Relaxed structures: Fd-3m NdMg2(111) on P63/mmc Mg(10-11)

4 cells of NdMg2(111) on 7 of Mg(10-11), with [10-1] along [2-1-1-3]; the film is strained by +1.1% and −1.0% in the plane and +0.0% along its normal. The learned potential PET-MAD placed the film on the substrate, for up to three pairs of terminations. DFT then relaxed up to 6 Å on each side of the interface, with the rest of the substrate held and the rest of the film rigid, and the same atoms of each slab alone.

The interface (118 Mg and 24 Nd atoms), relaxed in r2SCAN+rVV10:
142
Lattice="1.5709 5.9012 0 -20.4214 5.9012 0 0 0 38.4" pbc="T T F"
Mg -3.138 1.499 6.62
Mg 0.004 1.499 6.62
Mg -17.276 7.4 6.62
Mg -14.134 7.4 6.62
Mg -10.992 7.4 6.62
Mg -7.85 7.4 6.62
Mg -4.709 7.4 6.62
Mg -15.705 4.687 6.966
Mg -12.563 4.687 6.966
Mg -9.422 4.687 6.966
Mg -6.28 4.687 6.966
Mg -3.138 4.687 6.966
Mg 0.004 4.687 6.966
Mg -17.276 10.588 6.966
Mg -7.851 2.832 9.002
Mg -4.709 2.832 9.002
Mg -1.567 2.832 9.002
Mg -18.847 8.733 9.002
Mg -15.705 8.733 9.002
Mg -12.563 8.733 9.002
Mg -9.421 8.733 9.002
Mg 0.001 0.087 9.423
Mg -17.279 5.988 9.423
Mg -14.137 5.988 9.423
Mg -10.995 5.988 9.423
Mg -7.853 5.988 9.423
Mg -4.711 5.988 9.423
Mg -1.57 5.988 9.423
Mg -12.567 4.136 11.43
Mg -9.425 4.136 11.43
Mg -6.283 4.136 11.43
Mg -3.142 4.136 11.43
Mg 0 4.136 11.43
Mg -17.28 10.037 11.43
Mg -14.138 10.037 11.43
Mg -4.713 1.394 11.833
Mg -1.571 1.394 11.833
Mg -18.851 7.295 11.833
Mg -15.709 7.295 11.833
Mg -12.567 7.295 11.833
Mg -9.425 7.295 11.833
Mg -6.283 7.295 11.833
Mg -4.877 5.374 13.721
Mg -1.583 5.421 13.801
Mg -18.944 11.328 13.759
Mg -13.987 5.396 13.922
Mg -7.906 5.559 13.904
Mg -17.095 5.576 14.01
Mg -10.95 5.319 14.066
Mg -6.232 2.698 14.237
Mg -3.162 2.672 14.227
Mg -0.132 2.824 14.159
Mg -10.924 8.387 14.155
Mg -17.232 8.795 14.218
Mg -9.294 2.802 14.386
Mg -14.085 8.596 15.058
Mg -19.229 6.903 15.829
Mg -3.396 6.167 15.951
Mg -2.009 0.759 16.604
Mg -12.025 6.614 16.646
Mg -8.992 7.067 16.581
Mg -6.665 4.925 16.665
Mg -1.575 3.741 16.797
Mg -14.822 5.671 16.828
Mg -11.106 9.543 16.777
Mg -18.974 10.023 16.77
Mg -5.915 7.795 16.854
Mg -16.044 10.641 16.945
Mg -4.432 2.983 16.954
Mg -16.791 7.833 17.041
Nd -9.695 4.194 18.369
Nd -13.941 8.626 18.75
Nd -19.88 7.273 18.895
Nd -3.82 5.732 19
Mg -10.568 7.648 19.172
Mg -6.293 3.244 19.297
Mg -0.314 4.802 19.287
Mg -16.436 6.125 19.391
Nd -7.254 6.647 19.817
Nd -2.78 2.281 19.864
Nd -13.038 5.203 19.867
Nd -17.342 9.588 19.994
Mg -10.109 5.933 21.732
Mg -9.316 8.895 21.723
Mg -7.983 3.729 21.753
Mg -2.043 5.226 21.85
Mg 0.893 5.964 21.847
Mg -15.18 7.402 21.848
Mg -12.237 8.147 21.797
Mg -14.396 10.354 21.849
Mg 0.104 3.025 21.854
Mg -5.032 4.471 21.863
Mg -18.138 6.675 21.863
Mg -4.238 7.446 21.858
Nd -2.852 2.284 23.719
Nd -13.014 5.207 23.706
Nd -7.155 6.697 23.692
Nd -17.356 9.65 23.735
Mg -9.634 4.236 24.319
Mg -3.743 5.711 24.319
Mg -19.845 7.187 24.319
Mg -13.954 8.662 24.319
Nd -6.24 3.242 24.941
Nd -0.349 4.717 24.941
Nd -16.45 6.193 24.941
Nd -10.559 7.668 24.941
Mg -1.124 1.782 26.812
Mg -3.289 3.992 26.819
Mg -11.335 4.732 26.812
Mg -8.392 5.468 26.815
Mg -5.444 6.208 26.812
Mg -13.5 6.942 26.819
Mg -2.502 6.943 26.815
Mg -18.603 8.418 26.815
Mg -7.609 8.418 26.819
Mg -15.655 9.158 26.812
Mg -12.712 9.893 26.815
Mg -17.82 11.368 26.819
Nd -6.22 3.266 28.753
Nd -0.329 4.741 28.753
Nd -16.43 6.216 28.753
Nd -10.54 7.692 28.753
Mg -2.829 2.27 29.311
Mg -13.04 5.221 29.311
Mg -7.149 6.696 29.311
Mg -17.36 9.647 29.311
Nd -9.637 4.227 29.971
Nd -3.746 5.702 29.971
Nd -19.847 7.178 29.971
Nd -13.957 8.653 29.971
Mg -4.516 2.752 31.787
Mg -1.587 3.494 31.779
Mg -6.688 4.983 31.788
Mg -14.727 5.703 31.787
Mg -11.798 6.444 31.779
Mg -0.797 6.458 31.788
Mg -8.836 7.178 31.787
Mg -16.898 7.934 31.788
Mg -5.907 7.919 31.779
Mg -11.008 9.409 31.788
Mg -19.047 10.129 31.787
Mg -16.118 10.87 31.779

The strained slab of Fd-3m NdMg2(111) alone (48 Mg and 24 Nd atoms), relaxed in r2SCAN+rVV10:
72
Lattice="1.5709 5.9012 0 -20.4214 5.9012 0 0 0 26.88" pbc="T T F"
Nd -9.658 4.184 7.015
Nd -3.768 5.66 7.015
Nd -19.869 7.135 7.015
Nd -13.978 8.61 7.015
Mg -6.266 3.218 7.319
Mg -0.375 4.693 7.319
Mg -16.476 6.168 7.319
Mg -10.585 7.644 7.319
Nd -2.873 2.276 8.123
Nd -13.084 5.227 8.123
Nd -7.193 6.702 8.123
Nd -17.404 9.653 8.123
Mg 0.087 2.99 9.924
Mg -7.962 3.732 9.922
Mg -5.024 4.468 9.925
Mg -2.071 5.207 9.922
Mg -10.124 5.94 9.924
Mg 0.867 5.943 9.925
Mg -18.173 6.683 9.922
Mg -15.235 7.418 9.925
Mg -4.233 7.416 9.924
Mg -12.282 8.158 9.922
Mg -9.344 8.893 9.925
Mg -14.444 10.366 9.924
Nd -2.845 2.261 11.823
Nd -13.055 5.211 11.823
Nd -7.164 6.686 11.823
Nd -17.375 9.637 11.823
Mg -9.666 4.216 12.446
Mg -3.776 5.691 12.446
Mg -19.877 7.167 12.446
Mg -13.986 8.642 12.446
Nd -6.272 3.222 13.068
Nd -0.381 4.697 13.068
Nd -16.483 6.173 13.068
Nd -10.592 7.648 13.068
Mg -1.157 1.762 14.939
Mg -3.322 3.972 14.947
Mg -11.367 4.712 14.939
Mg -8.425 5.448 14.943
Mg -5.477 6.188 14.939
Mg -13.532 6.922 14.947
Mg -2.534 6.923 14.943
Mg -18.635 8.398 14.943
Mg -7.641 8.398 14.947
Mg -15.687 9.138 14.939
Mg -12.745 9.873 14.943
Mg -17.852 11.348 14.947
Nd -6.252 3.246 16.88
Nd -0.361 4.721 16.88
Nd -16.463 6.197 16.88
Nd -10.572 7.672 16.88
Mg -2.861 2.25 17.438
Mg -13.072 5.201 17.438
Mg -7.181 6.676 17.438
Mg -17.392 9.627 17.438
Nd -9.669 4.207 18.099
Nd -3.778 5.682 18.099
Nd -19.88 7.158 18.099
Nd -13.989 8.633 18.099
Mg -4.549 2.732 19.914
Mg -1.619 3.474 19.906
Mg -6.72 4.963 19.916
Mg -14.76 5.683 19.914
Mg -11.83 6.424 19.906
Mg -0.829 6.438 19.916
Mg -8.869 7.158 19.914
Mg -16.931 7.914 19.916
Mg -5.939 7.899 19.906
Mg -11.04 9.389 19.916
Mg -19.079 10.108 19.914
Mg -16.15 10.85 19.906

The interface (118 Mg and 24 Nd atoms), relaxed in r2SCAN+rVV10:
142
Lattice="1.5709 5.9012 0 -20.4214 5.9012 0 0 0 38.4" pbc="T T F"
Mg -3.138 1.499 6.579
Mg 0.004 1.499 6.579
Mg -17.276 7.4 6.579
Mg -14.134 7.4 6.579
Mg -10.992 7.4 6.579
Mg -7.85 7.4 6.579
Mg -4.709 7.4 6.579
Mg -15.705 4.687 6.925
Mg -12.563 4.687 6.925
Mg -9.422 4.687 6.925
Mg -6.28 4.687 6.925
Mg -3.138 4.687 6.925
Mg 0.004 4.687 6.925
Mg -17.276 10.588 6.925
Mg -7.851 2.832 8.961
Mg -4.709 2.832 8.961
Mg -1.567 2.832 8.961
Mg -18.847 8.733 8.961
Mg -15.705 8.733 8.961
Mg -12.563 8.733 8.961
Mg -9.421 8.733 8.961
Mg 0.001 0.087 9.382
Mg -17.279 5.988 9.382
Mg -14.137 5.988 9.382
Mg -10.995 5.988 9.382
Mg -7.853 5.988 9.382
Mg -4.711 5.988 9.382
Mg -1.57 5.988 9.382
Mg -12.567 4.136 11.389
Mg -9.425 4.136 11.389
Mg -6.283 4.136 11.389
Mg -3.142 4.136 11.389
Mg 0 4.136 11.389
Mg -17.28 10.037 11.389
Mg -14.138 10.037 11.389
Mg -4.713 1.394 11.792
Mg -1.571 1.394 11.792
Mg -18.851 7.295 11.792
Mg -15.709 7.295 11.792
Mg -12.567 7.295 11.792
Mg -9.425 7.295 11.792
Mg -6.283 7.295 11.792
Mg -14.129 5.514 13.742
Mg -7.835 5.461 13.806
Mg -1.528 5.53 13.841
Mg -18.885 11.267 13.84
Mg -17.264 5.371 13.865
Mg -11.01 5.423 13.933
Mg -4.699 5.503 13.885
Mg -0.101 2.554 14.235
Mg -6.282 2.742 14.174
Mg -3.152 2.771 14.18
Mg -17.298 8.514 14.248
Mg -14.161 8.606 14.217
Mg -10.968 8.614 14.214
Mg -7.864 8.6 14.226
Mg -18.831 6.471 16.243
Mg -9.375 6.714 16.236
Mg -3.105 7.055 16.244
Mg -12.537 6.959 16.289
Mg -14.123 4.204 16.383
Mg -15.736 6.7 16.353
Mg -6.296 6.77 16.392
Mg -7.837 3.93 16.479
Mg -1.713 4.15 16.468
Mg -19.032 9.696 16.469
Mg -4.747 4.284 16.75
Mg -15.773 9.633 16.856
Mg -1.402 0.924 17.136
Mg -11.117 4.043 17.128
Mg -6.312 2.425 18.766
Mg -7.819 7.863 18.812
Mg -3.275 2.924 18.922
Mg -13.646 6.028 18.919
Mg -2.58 5.974 18.929
Mg -10.752 7.037 18.9
Mg -18.605 7.79 18.929
Mg -8.64 4.936 19.028
Mg -16.528 5.521 19.043
Mg -13.041 9.029 18.994
Mg -17.926 10.772 18.961
Mg -0.345 3.893 19.055
Nd -5.596 5.42 20.499
Nd -1.229 0.976 20.843
Nd -11.506 3.987 20.785
Nd -15.819 8.445 20.776
Mg -8.017 2.996 21.314
Mg -2.176 4.386 21.395
Mg -18.247 5.986 21.413
Mg -12.402 7.384 21.388
Nd -4.688 1.942 21.973
Nd -14.866 4.93 22.039
Nd -8.957 6.481 22.009
Nd -19.149 9.398 22.03
Mg -1.706 2.752 23.879
Mg -9.752 3.492 23.872
Mg -6.809 4.228 23.875
Mg -3.861 4.968 23.872
Mg -11.917 5.702 23.879
Mg -0.919 5.703 23.875
Mg -19.963 6.443 23.872
Mg -17.02 7.178 23.875
Mg -6.026 7.178 23.879
Mg -14.072 7.918 23.872
Mg -11.129 8.654 23.875
Mg -16.237 10.128 23.879
Nd -4.641 2.029 25.746
Nd -14.852 4.979 25.746
Nd -8.961 6.455 25.746
Nd -19.172 9.405 25.746
Mg -1.244 1.029 26.373
Mg -11.455 3.98 26.373
Mg -5.564 5.455 26.373
Mg -15.775 8.405 26.373
Nd -8.06 2.986 26.994
Nd -2.17 4.461 26.994
Nd -18.271 5.936 26.994
Nd -12.38 7.412 26.994
Mg -2.954 1.521 28.897
Mg -0.013 2.262 28.901
Mg -5.114 3.731 28.905
Mg -13.165 4.471 28.897
Mg -10.224 5.212 28.901
Mg 0.777 5.207 28.905
Mg -7.274 5.947 28.897
Mg -15.324 6.682 28.905
Mg -4.333 6.687 28.901
Mg -9.434 8.157 28.905
Mg -17.485 8.897 28.897
Mg -14.544 9.638 28.901
Nd -8.051 3.015 30.779
Nd -2.161 4.49 30.779
Nd -18.262 5.966 30.779
Nd -12.371 7.441 30.779
Mg -4.659 2.002 31.523
Mg -14.87 4.953 31.523
Mg -8.979 6.428 31.523
Mg -19.189 9.379 31.523
Nd -1.273 0.993 31.846
Nd -11.484 3.944 31.846
Nd -5.593 5.419 31.846
Nd -15.804 8.37 31.846

The strained slab of Fd-3m NdMg2(111) alone (48 Mg and 24 Nd atoms), relaxed in r2SCAN+rVV10:
72
Lattice="1.5709 5.9012 0 -20.4214 5.9012 0 0 0 26.88" pbc="T T F"
Mg -6.377 2.496 6.972
Mg -3.413 3.237 6.976
Mg -0.486 3.971 6.973
Mg -8.52 4.688 6.97
Mg -16.587 5.447 6.973
Mg -13.622 6.188 6.976
Mg -2.63 6.162 6.972
Mg -10.697 6.921 6.972
Mg -18.732 7.638 6.97
Mg -7.733 7.663 6.975
Mg -12.839 9.114 6.971
Mg -17.943 10.612 6.974
Nd -1.273 1.014 8.885
Nd -11.482 3.966 8.884
Nd -5.592 5.441 8.884
Nd -15.802 8.391 8.883
Mg -8.065 2.979 9.447
Mg -2.174 4.454 9.448
Mg -18.276 5.929 9.447
Mg -12.385 7.405 9.448
Nd -4.655 1.979 9.921
Nd -14.865 4.931 9.922
Nd -8.977 6.406 9.921
Nd -19.186 9.355 9.922
Mg -1.712 2.737 11.949
Mg -9.758 3.478 11.942
Mg -6.816 4.213 11.945
Mg -3.868 4.953 11.942
Mg -11.923 5.687 11.949
Mg -0.925 5.688 11.945
Mg -19.969 6.428 11.942
Mg -17.026 7.163 11.945
Mg -6.032 7.163 11.949
Mg -14.078 7.903 11.942
Mg -11.136 8.639 11.945
Mg -16.243 10.113 11.949
Nd -4.647 2.014 13.816
Nd -14.858 4.964 13.816
Nd -8.967 6.44 13.816
Nd -19.178 9.39 13.816
Mg -1.25 1.014 14.442
Mg -11.461 3.965 14.442
Mg -5.57 5.44 14.442
Mg -15.781 8.39 14.442
Nd -8.066 2.971 15.064
Nd -2.176 4.446 15.064
Nd -18.277 5.921 15.064
Nd -12.386 7.397 15.064
Mg -2.96 1.506 16.966
Mg -0.019 2.247 16.971
Mg -5.12 3.716 16.974
Mg -13.171 4.456 16.966
Mg -10.23 5.197 16.971
Mg 0.771 5.192 16.974
Mg -7.28 5.932 16.966
Mg -15.33 6.667 16.974
Mg -4.339 6.673 16.971
Mg -9.44 8.142 16.974
Mg -17.491 8.882 16.966
Mg -14.55 9.623 16.971
Nd -8.058 3 18.849
Nd -2.167 4.475 18.849
Nd -18.268 5.951 18.849
Nd -12.377 7.426 18.849
Mg -4.665 1.987 19.593
Mg -14.876 4.938 19.593
Mg -8.985 6.413 19.593
Mg -19.195 9.364 19.593
Nd -1.28 0.978 19.915
Nd -11.49 3.929 19.915
Nd -5.599 5.404 19.915
Nd -15.81 8.355 19.915
